Cs2VI6 (Fm-3m)

Cs2VI6 was modelled from Cs2VBr6 (Fm-3m; itself a constructed crystal) by replacing Br by I.

The geometry is from PBEsol (GPAW, 500 eV cutoff) under symmetry constraints. Single-point runs followed with the hybrid HSE06 (VASP). Values from the machine-learned potential PET-OMat-S and r2SCAN (VASP) follow a separate relaxation.

Computing times, on virtual CPUs of a shared Intel Xeon server
Method | k-points | One run
PBEsol (GPAW) | 5×5×5 | 4.5 min on 2 CPUs
r2SCAN (VASP) | 5×5×5 | not given
Hartree-Fock (VASP) | 3×3×3 | not given
HSE06 (VASP) | 3×3×3 | not given
PET-OMat-S | n/a | under 1 s on 1 CPU
PBEsol+DMFT (w2dynamics) | 6×6×6 | not given
One run is the wall time to compute the 9-atom cell from scratch, at fixed geometry with those k-points, plus any analysis of its bands, orbitals and charges, which differs between methods. DMFT's k-points and times are for primitive cells, which can have fewer atoms, and one run covers its bands and all the iterations of its loop.

Spin-orbit coupling is left out of the properties listed below, though the crystal holds I. The formation energy's elemental references include the I2 molecule. Bulk Cs2VI6 was computed with parallel spins. At its relaxed geometry under PBEsol, one antiparallel start ends about 35 meV per magnetic atom higher, and no other order was tried.

data_Cs2VI6
_symmetry_space_group_name_H-M 'Fm-3m'
_symmetry_Int_Tables_number 225
_cell_length_a 11.23
_cell_length_b 11.23
_cell_length_c 11.23
_cell_angle_alpha 90
_cell_angle_beta 90
_cell_angle_gamma 90
loop_
_atom_site_label
_atom_site_fract_x
_atom_site_fract_y
_atom_site_fract_z
V1 0 0 0
I1 0 0 0.2414
Cs1 0.25 0.25 0.25

V has 6 I at 2.71 Å.

At 0 K, PET-OMat-S finds no imaginary vibration in a supercell of 72 atoms.

Property | PBEsol | HSE06 | PET-OMat-S | r2SCAN
Band gap (eV) | 0.00 | 0.18 | n/a | 0.00
Formation energy (eV/atom) | −1.147 | n/a | −1.056 | −1.258
Spin moment per atom (μB) | 0.11 | 0.11 | n/a | 0.12
Volume per atom (Å³) | 39.34 | n/a | 44.91 | 42.56
Bulk modulus (GPa) | n/a | n/a | 9 | n/a

It has no band gap in PBEsol. Dynamical mean-field theory (PBEsol+DMFT in w2dynamics; U = 5.8 eV and J = 0.64 eV on V d; a static U of 3 eV on I p) describes the paramagnet at 600 K. Such results depend on U and J, and some true Mott insulators stay metals. The paramagnet is a metal whose quasiparticles are damped, so its mass enhancement is rough. It has a mass enhancement of 2.7 and unscreened d moments of up to 1.2 μB.